Relaxed surfaces of Ge3In4Ni7 (P6/m)

Miller indices refer to the conventional cell with roughly a = 13.3 Å, c = 4.4 Å. A slab's termination, or an adsorbate's site, needn't be the most stable one. Unless it was free, the lattice is the bulk crystal's, which may come from another functional.

A (0001) slab (18 Ge, 24 In and 42 Ni atoms), relaxed in r2SCAN with the first 42 atoms held:
84
Lattice="13.2038 0 0 -6.6019 11.4349 0 0 0 20.9307" pbc="T T F"
In 10.366 0.718 9.367
In 7.475 1.18 9.367
In 2.041 2.099 9.367
In -0.797 2.817 9.367
Ge 6.602 3.812 9.367
In 3.886 4.371 9.367
In -1.843 5.551 9.367
In 8.444 5.884 9.367
In 2.716 7.064 9.367
Ge 0 7.623 9.367
In 7.399 8.618 9.367
In 4.561 9.336 9.367
In -0.873 10.255 9.367
In -3.764 10.717 9.367
Ge 0 0 11.564
Ni 6.602 0 11.564
Ni 2.391 0.703 11.564
Ni 8.947 1.017 11.564
Ge 4.69 1.487 11.564
Ni 11.399 1.719 11.564
Ni 0.587 2.422 11.564
Ni 6.876 2.458 11.564
Ni 3.009 3.178 11.564
Ge 9.571 3.318 11.564
Ni -1.247 4.195 11.564
Ni 5.293 4.251 11.564
Ni 7.637 4.725 11.564
Ge 1.057 4.805 11.564
Ni -3.301 5.717 11.564
Ni 3.301 5.717 11.564
Ge 5.545 6.63 11.564
Ni -1.035 6.709 11.564
Ni 1.309 7.184 11.564
Ni 7.849 7.24 11.564
Ge -2.969 8.117 11.564
Ni 3.593 8.257 11.564
Ni -0.274 8.976 11.564
Ni 6.015 9.013 11.564
Ni -4.797 9.716 11.564
Ge 1.912 9.948 11.564
Ni -2.346 10.418 11.564
Ni 4.211 10.732 11.564
Ge 0 0 6.969
Ge 4.723 1.589 6.969
Ge 9.466 3.296 6.969
Ge 0.985 4.885 6.969
Ge 5.617 6.55 6.969
Ge -2.864 8.139 6.969
Ge 1.879 9.846 6.969
Ni 6.602 0 7.23
Ni 2.384 0.754 7.216
Ni 8.954 0.899 7.222
Ni 11.359 1.688 7.216
Ni 0.539 2.442 7.216
Ni 2.904 3.231 7.222
Ni -1.346 4.13 7.222
Ni -3.301 5.717 7.23
Ni 3.301 5.717 7.23
Ni 7.948 7.305 7.222
Ni 3.698 8.204 7.222
Ni 6.063 8.993 7.216
Ni -4.757 9.747 7.216
Ni -2.352 10.536 7.222
Ni 4.217 10.681 7.216
Ni 7.025 2.483 7.278
Ni 5.239 4.11 7.278
Ni 7.541 4.842 7.278
Ni -0.94 6.592 7.278
Ni 1.362 7.325 7.278
Ni -0.423 8.952 7.278
Ge 6.602 3.812 13.602
Ge 0 7.623 13.602
In 10.354 0.693 13.883
In 7.457 1.196 13.882
In 2.025 2.122 13.883
In -0.825 2.815 13.883
In 3.909 4.379 13.882
In -1.838 5.575 13.882
In 8.44 5.86 13.882
In 2.693 7.056 13.882
In 7.427 8.62 13.883
In 4.577 9.313 13.883
In -0.855 10.239 13.882
In -3.752 10.742 13.883

A (0001) slab (18 Ge, 24 In and 42 Ni atoms), relaxed in r2SCAN with the first 42 atoms held:
84
Lattice="13.2038 0 0 -6.6019 11.4349 0 0 0 20.9307" pbc="T T F"
Ge 0 0 5.719
Ge 4.723 1.589 5.719
Ge 9.466 3.296 5.719
Ge 0.985 4.885 5.719
Ge 5.617 6.55 5.719
Ge -2.864 8.139 5.719
Ge 1.879 9.846 5.719
Ni 6.602 0 5.98
Ni 2.384 0.754 5.966
Ni 8.954 0.899 5.972
Ni 11.359 1.688 5.966
Ni 0.539 2.442 5.966
Ni 7.025 2.483 6.028
Ni 2.904 3.231 5.972
Ni -1.346 4.13 5.972
Ni 5.239 4.11 6.028
Ni 7.541 4.842 6.028
Ni -3.301 5.717 5.98
Ni 3.301 5.717 5.98
Ni -0.94 6.592 6.028
Ni 1.362 7.325 6.028
Ni 7.948 7.305 5.972
Ni 3.698 8.204 5.972
Ni -0.423 8.952 6.028
Ni 6.063 8.993 5.966
Ni -4.757 9.747 5.966
Ni -2.352 10.536 5.972
Ni 4.217 10.681 5.966
In 10.366 0.718 8.117
In 7.475 1.18 8.117
In 2.041 2.099 8.117
In -0.797 2.817 8.117
Ge 6.602 3.812 8.117
In 3.886 4.371 8.117
In -1.843 5.551 8.117
In 8.444 5.884 8.117
In 2.716 7.064 8.117
Ge 0 7.623 8.117
In 7.399 8.618 8.117
In 4.561 9.336 8.117
In -0.873 10.255 8.117
In -3.764 10.717 8.117
Ni 6.879 2.444 10.249
Ni 5.279 4.256 10.249
Ni 7.648 4.735 10.249
Ni -1.046 6.699 10.249
Ni 1.323 7.179 10.249
Ni -0.277 8.991 10.249
Ni 6.602 0 10.3
Ni 2.384 0.726 10.324
Ni 8.951 0.981 10.312
Ni 11.384 1.702 10.324
Ni 0.564 2.427 10.324
Ni 2.976 3.193 10.312
Ni -1.277 4.174 10.312
Ni -3.301 5.717 10.3
Ni 3.301 5.717 10.3
Ni 7.879 7.261 10.312
Ni 3.626 8.242 10.312
Ni 6.038 9.008 10.324
Ni -4.782 9.733 10.324
Ni -2.349 10.454 10.312
Ni 4.218 10.709 10.324
Ge 0 0 10.414
Ge 4.68 1.494 10.387
Ge 9.57 3.306 10.387
Ge 1.046 4.8 10.387
Ge 5.556 6.635 10.387
Ge -2.968 8.129 10.387
Ge 1.922 9.941 10.387
Ge 6.602 3.812 12.295
Ge 0 7.623 12.295
In 7.452 1.203 12.616
In 3.918 4.38 12.616
In -1.834 5.583 12.616
In 8.436 5.852 12.616
In 2.684 7.055 12.616
In -0.85 10.232 12.616
In 10.349 0.679 12.654
In 2.015 2.133 12.654
In -0.84 2.812 12.654
In 7.442 8.623 12.654
In 4.586 9.302 12.654
In -3.747 10.756 12.654

A (0001) slab (18 Ge, 24 In and 42 Ni atoms), relaxed in r2SCAN with the first 42 atoms held:
84
Lattice="13.2038 0 0 -6.6019 11.4349 0 0 0 20.9307" pbc="T T F"
In 10.354 0.693 5.797
In 7.457 1.196 5.799
In 2.025 2.122 5.797
In -0.825 2.815 5.797
In 3.909 4.379 5.799
In -1.838 5.575 5.799
In 8.44 5.86 5.799
In 2.693 7.056 5.799
In 7.427 8.62 5.797
In 4.577 9.313 5.797
In -0.855 10.239 5.799
In -3.752 10.742 5.797
Ge 6.602 3.812 6.079
Ge 0 7.623 6.079
Ge 0 0 8.117
Ni 6.602 0 8.117
Ni 2.391 0.703 8.117
Ni 8.947 1.017 8.117
Ge 4.69 1.487 8.117
Ni 11.399 1.719 8.117
Ni 0.587 2.422 8.117
Ni 6.876 2.458 8.117
Ni 3.009 3.178 8.117
Ge 9.571 3.318 8.117
Ni -1.247 4.195 8.117
Ni 5.293 4.251 8.117
Ni 7.637 4.725 8.117
Ge 1.057 4.805 8.117
Ni -3.301 5.717 8.117
Ni 3.301 5.717 8.117
Ge 5.545 6.63 8.117
Ni -1.035 6.709 8.117
Ni 1.309 7.184 8.117
Ni 7.849 7.24 8.117
Ge -2.969 8.117 8.117
Ni 3.593 8.257 8.117
Ni -0.274 8.976 8.117
Ni 6.015 9.013 8.117
Ni -4.797 9.716 8.117
Ge 1.912 9.948 8.117
Ni -2.346 10.418 8.117
Ni 4.211 10.732 8.117
In 10.379 0.665 10.32
In 7.505 1.142 10.284
In 1.988 2.114 10.32
In -0.837 2.779 10.32
Ge 6.602 3.812 10.3
In 3.838 4.364 10.284
In -1.86 5.506 10.284
In 8.462 5.929 10.284
In 2.764 7.071 10.284
Ge 0 7.623 10.3
In 7.438 8.656 10.32
In 4.614 9.321 10.32
In -0.903 10.293 10.284
In -3.777 10.77 10.32
Ni 6.602 0 12.429
Ni 7.037 2.483 12.358
Ni 5.233 4.099 12.358
Ni 7.535 4.853 12.358
Ni -3.301 5.717 12.429
Ni 3.301 5.717 12.429
Ni -0.933 6.582 12.358
Ni 1.369 7.336 12.358
Ni -0.435 8.952 12.358
Ni 2.379 0.768 12.476
Ni 8.952 0.883 12.45
Ni 11.349 1.676 12.476
Ni 0.524 2.444 12.476
Ni 2.891 3.241 12.45
Ni -1.361 4.124 12.45
Ni 7.963 7.311 12.45
Ni 3.711 8.194 12.45
Ni 6.078 8.99 12.476
Ni -4.747 9.759 12.476
Ni -2.35 10.552 12.45
Ni 4.223 10.667 12.476
Ge 0 0 12.738
Ge 4.723 1.599 12.693
Ge 9.457 3.29 12.693
Ge 0.976 4.89 12.693
Ge 5.626 6.545 12.693
Ge -2.855 8.145 12.693
Ge 1.879 9.835 12.693

A (0001) slab with H added as an adsorbate (18 Ge, 1 H, 24 In and 42 Ni atoms), relaxed in r2SCAN with the first 42 atoms held:
85
Lattice="13.2038 0 0 -6.6019 11.4349 0 0 0 20.9307" pbc="T T F"
In 10.354 0.693 5.797
In 7.457 1.196 5.799
In 2.025 2.122 5.797
In -0.825 2.815 5.797
In 3.909 4.379 5.799
In -1.838 5.575 5.799
In 8.44 5.86 5.799
In 2.693 7.056 5.799
In 7.427 8.62 5.797
In 4.577 9.313 5.797
In -0.855 10.239 5.799
In -3.752 10.742 5.797
Ge 6.602 3.812 6.079
Ge 0 7.623 6.079
Ge 0 0 8.117
Ni 6.602 0 8.117
Ni 2.391 0.703 8.117
Ni 8.947 1.017 8.117
Ge 4.69 1.487 8.117
Ni 11.399 1.719 8.117
Ni 0.587 2.422 8.117
Ni 6.876 2.458 8.117
Ni 3.009 3.178 8.117
Ge 9.571 3.318 8.117
Ni -1.247 4.195 8.117
Ni 5.293 4.251 8.117
Ni 7.637 4.725 8.117
Ge 1.057 4.805 8.117
Ni -3.301 5.717 8.117
Ni 3.301 5.717 8.117
Ge 5.545 6.63 8.117
Ni -1.035 6.709 8.117
Ni 1.309 7.184 8.117
Ni 7.849 7.24 8.117
Ge -2.969 8.117 8.117
Ni 3.593 8.257 8.117
Ni -0.274 8.976 8.117
Ni 6.015 9.013 8.117
Ni -4.797 9.716 8.117
Ge 1.912 9.948 8.117
Ni -2.346 10.418 8.117
Ni 4.211 10.732 8.117
In 10.391 0.68 10.325
In 7.508 1.141 10.278
In 1.977 2.116 10.324
In -0.835 2.783 10.335
Ge 6.594 3.809 10.288
In 3.836 4.367 10.279
In -1.856 5.494 10.287
In 8.464 5.922 10.279
In 2.765 7.076 10.279
Ge -0.002 7.625 10.288
In 7.442 8.649 10.316
In 4.616 9.325 10.314
In -0.901 10.295 10.28
In -3.773 10.769 10.315
Ni -0.928 6.579 12.347
Ni 8.956 0.886 12.438
Ni 7.027 2.48 12.352
Ni 2.88 3.25 12.437
Ni 5.221 4.09 12.354
Ni 7.517 4.857 12.351
Ni 3.315 5.733 12.426
Ni 9.902 5.701 12.422
Ni 7.976 7.305 12.441
Ni 1.374 7.357 12.352
Ni 3.716 8.209 12.44
Ni -0.446 8.95 12.353
Ni -2.348 10.561 12.443
Ni 0.009 11.432 12.426
Ni 2.375 0.768 12.464
Ni 11.335 1.674 12.538
Ni 0.533 2.44 12.539
Ni -1.347 4.141 12.511
Ni 6.086 8.977 12.471
Ni -4.732 9.747 12.469
Ni 4.237 10.673 12.465
Ge 4.717 1.594 12.68
Ge 9.406 3.294 12.692
Ge 1.014 4.933 12.69
Ge 5.632 6.545 12.691
Ge -2.848 8.139 12.681
Ge 1.883 9.843 12.684
Ge 6.621 11.387 12.727
H -0.898 2.763 13.341

A (0001) slab with H added as an adsorbate (18 Ge, 1 H, 24 In and 42 Ni atoms), relaxed in r2SCAN with the first 42 atoms held:
85
Lattice="13.2038 0 0 -6.6019 11.4349 0 0 0 20.9307" pbc="T T F"
In 10.354 0.693 5.797
In 7.457 1.196 5.799
In 2.025 2.122 5.797
In -0.825 2.815 5.797
In 3.909 4.379 5.799
In -1.838 5.575 5.799
In 8.44 5.86 5.799
In 2.693 7.056 5.799
In 7.427 8.62 5.797
In 4.577 9.313 5.797
In -0.855 10.239 5.799
In -3.752 10.742 5.797
Ge 6.602 3.812 6.079
Ge 0 7.623 6.079
Ge 0 0 8.117
Ni 6.602 0 8.117
Ni 2.391 0.703 8.117
Ni 8.947 1.017 8.117
Ge 4.69 1.487 8.117
Ni 11.399 1.719 8.117
Ni 0.587 2.422 8.117
Ni 6.876 2.458 8.117
Ni 3.009 3.178 8.117
Ge 9.571 3.318 8.117
Ni -1.247 4.195 8.117
Ni 5.293 4.251 8.117
Ni 7.637 4.725 8.117
Ge 1.057 4.805 8.117
Ni -3.301 5.717 8.117
Ni 3.301 5.717 8.117
Ge 5.545 6.63 8.117
Ni -1.035 6.709 8.117
Ni 1.309 7.184 8.117
Ni 7.849 7.24 8.117
Ge -2.969 8.117 8.117
Ni 3.593 8.257 8.117
Ni -0.274 8.976 8.117
Ni 6.015 9.013 8.117
Ni -4.797 9.716 8.117
Ge 1.912 9.948 8.117
Ni -2.346 10.418 8.117
Ni 4.211 10.732 8.117
In 10.38 0.675 10.315
In 7.496 1.142 10.277
In 1.991 2.108 10.315
In -0.836 2.788 10.315
Ge 6.599 3.811 10.29
In 3.839 4.371 10.278
In -1.849 5.529 10.296
In 8.46 5.922 10.277
In 2.732 7.074 10.296
Ge -0.004 7.625 10.281
In 7.425 8.654 10.315
In 4.601 9.321 10.316
In -0.897 10.269 10.296
In -3.778 10.764 10.315
Ni 6.591 0.012 12.416
Ni 8.948 0.901 12.438
Ni 7.025 2.484 12.351
Ni 2.896 3.232 12.439
Ni -1.352 4.134 12.439
Ni 5.227 4.103 12.355
Ni 7.527 4.851 12.351
Ni 3.302 5.716 12.417
Ni 9.887 5.71 12.416
Ni -0.989 6.603 12.434
Ni 1.363 7.288 12.427
Ni 7.939 7.305 12.438
Ni 3.683 8.21 12.438
Ni -0.407 8.983 12.433
Ni -2.359 10.533 12.438
Ni 2.381 0.761 12.468
Ni 11.342 1.694 12.468
Ni 0.523 2.431 12.468
Ni 6.056 8.981 12.468
Ni -4.773 9.763 12.468
Ni 4.228 10.682 12.469
Ge 13.194 0.001 12.723
Ge 4.72 1.597 12.679
Ge 9.448 3.3 12.678
Ge 0.994 4.838 12.689
Ge 5.608 6.542 12.68
Ge -2.926 8.148 12.69
Ge 1.902 9.889 12.688
H -0.01 7.623 13.311

A (0001) slab with S added as an adsorbate (18 Ge, 24 In, 42 Ni and 1 S atoms), relaxed in r2SCAN with the first 42 atoms held:
85
Lattice="13.2038 0 0 -6.6019 11.4349 0 0 0 20.9307" pbc="T T F"
In 10.354 0.693 5.797
In 7.457 1.196 5.799
In 2.025 2.122 5.797
In -0.825 2.815 5.797
In 3.909 4.379 5.799
In -1.838 5.575 5.799
In 8.44 5.86 5.799
In 2.693 7.056 5.799
In 7.427 8.62 5.797
In 4.577 9.313 5.797
In -0.855 10.239 5.799
In -3.752 10.742 5.797
Ge 6.602 3.812 6.079
Ge 0 7.623 6.079
Ge 0 0 8.117
Ni 6.602 0 8.117
Ni 2.391 0.703 8.117
Ni 8.947 1.017 8.117
Ge 4.69 1.487 8.117
Ni 11.399 1.719 8.117
Ni 0.587 2.422 8.117
Ni 6.876 2.458 8.117
Ni 3.009 3.178 8.117
Ge 9.571 3.318 8.117
Ni -1.247 4.195 8.117
Ni 5.293 4.251 8.117
Ni 7.637 4.725 8.117
Ge 1.057 4.805 8.117
Ni -3.301 5.717 8.117
Ni 3.301 5.717 8.117
Ge 5.545 6.63 8.117
Ni -1.035 6.709 8.117
Ni 1.309 7.184 8.117
Ni 7.849 7.24 8.117
Ge -2.969 8.117 8.117
Ni 3.593 8.257 8.117
Ni -0.274 8.976 8.117
Ni 6.015 9.013 8.117
Ni -4.797 9.716 8.117
Ge 1.912 9.948 8.117
Ni -2.346 10.418 8.117
Ni 4.211 10.732 8.117
In 10.38 0.71 10.334
In 7.492 1.144 10.273
In 1.957 2.091 10.335
Ge 6.56 3.814 10.271
In 3.792 4.36 10.282
In -1.826 5.487 10.296
In 8.489 5.894 10.282
In 2.788 7.102 10.274
Ge 0.011 7.641 10.275
In 7.449 8.621 10.309
In 4.632 9.368 10.32
In -0.904 10.295 10.271
In -3.771 10.753 10.309
In -0.834 2.781 10.385
Ni 6.956 2.47 12.344
Ni 7.464 4.867 12.344
Ni -0.924 6.659 12.328
Ni 1.403 7.424 12.345
Ni 6.559 0.011 12.423
Ni 8.885 0.833 12.435
Ni 5.18 4.082 12.351
Ni 9.911 5.64 12.438
Ni 3.353 5.778 12.425
Ni 8.002 7.282 12.44
Ni 3.725 8.257 12.442
Ni -0.405 8.996 12.355
Ni -2.336 10.512 12.441
Ni 2.447 0.73 12.467
Ni 2.817 3.275 12.46
Ni 6.105 8.941 12.474
Ni -4.687 9.69 12.464
Ni 4.295 10.726 12.486
Ni 11.114 1.847 12.583
Ni 0.496 2.181 12.58
Ni -1.11 4.248 12.554
Ge 4.685 1.584 12.682
Ge 9.225 3.279 12.671
Ge 1.098 5.064 12.667
Ge 5.642 6.547 12.697
Ge -2.821 8.111 12.679
Ge 1.886 9.877 12.682
Ge -6.495 11.26 12.709
S -0.896 2.778 14.106

A (0001) slab with S added as an adsorbate (18 Ge, 24 In, 42 Ni and 1 S atoms), relaxed in r2SCAN with the first 42 atoms held:
85
Lattice="13.2038 0 0 -6.6019 11.4349 0 0 0 20.9307" pbc="T T F"
In 10.354 0.693 5.797
In 7.457 1.196 5.799
In 2.025 2.122 5.797
In -0.825 2.815 5.797
In 3.909 4.379 5.799
In -1.838 5.575 5.799
In 8.44 5.86 5.799
In 2.693 7.056 5.799
In 7.427 8.62 5.797
In 4.577 9.313 5.797
In -0.855 10.239 5.799
In -3.752 10.742 5.797
Ge 6.602 3.812 6.079
Ge 0 7.623 6.079
Ge 0 0 8.117
Ni 6.602 0 8.117
Ni 2.391 0.703 8.117
Ni 8.947 1.017 8.117
Ge 4.69 1.487 8.117
Ni 11.399 1.719 8.117
Ni 0.587 2.422 8.117
Ni 6.876 2.458 8.117
Ni 3.009 3.178 8.117
Ge 9.571 3.318 8.117
Ni -1.247 4.195 8.117
Ni 5.293 4.251 8.117
Ni 7.637 4.725 8.117
Ge 1.057 4.805 8.117
Ni -3.301 5.717 8.117
Ni 3.301 5.717 8.117
Ge 5.545 6.63 8.117
Ni -1.035 6.709 8.117
Ni 1.309 7.184 8.117
Ni 7.849 7.24 8.117
Ge -2.969 8.117 8.117
Ni 3.593 8.257 8.117
Ni -0.274 8.976 8.117
Ni 6.015 9.013 8.117
Ni -4.797 9.716 8.117
Ge 1.912 9.948 8.117
Ni -2.346 10.418 8.117
Ni 4.211 10.732 8.117
In 10.409 0.697 10.309
In 7.512 1.15 10.272
In 2.001 2.072 10.309
In -0.819 2.833 10.325
Ge 6.602 3.812 10.269
In 3.842 4.354 10.272
In -1.846 5.562 10.315
In 8.452 5.93 10.272
In 2.708 7.055 10.315
In 7.396 8.666 10.309
In 4.558 9.309 10.325
In -0.862 10.253 10.315
In -3.739 10.727 10.325
Ge 0 7.623 10.367
Ni 7.087 2.521 12.341
Ni 5.242 4.037 12.341
Ni 7.477 4.877 12.341
Ni 6.605 0.087 12.422
Ni 8.993 0.979 12.438
Ni 2.953 3.158 12.438
Ni 3.374 5.671 12.422
Ni 9.826 5.677 12.422
Ni 7.86 7.298 12.438
Ni 2.432 0.729 12.467
Ni 11.357 1.742 12.467
Ni 0.548 2.368 12.471
Ni -1.281 4.198 12.473
Ni -1.212 6.817 12.47
Ni 1.304 6.977 12.47
Ni 3.607 8.226 12.473
Ni 6.017 8.964 12.467
Ni -0.092 9.076 12.47
Ni -4.826 9.776 12.471
Ni -2.326 10.446 12.473
Ni 4.277 10.726 12.471
Ge 0 0 12.739
Ge 4.768 1.574 12.683
Ge 9.457 3.342 12.683
Ge 1.118 4.654 12.691
Ge 5.581 6.519 12.683
Ge -3.13 8.14 12.691
Ge 2.012 10.076 12.691
S 0 7.623 14.041
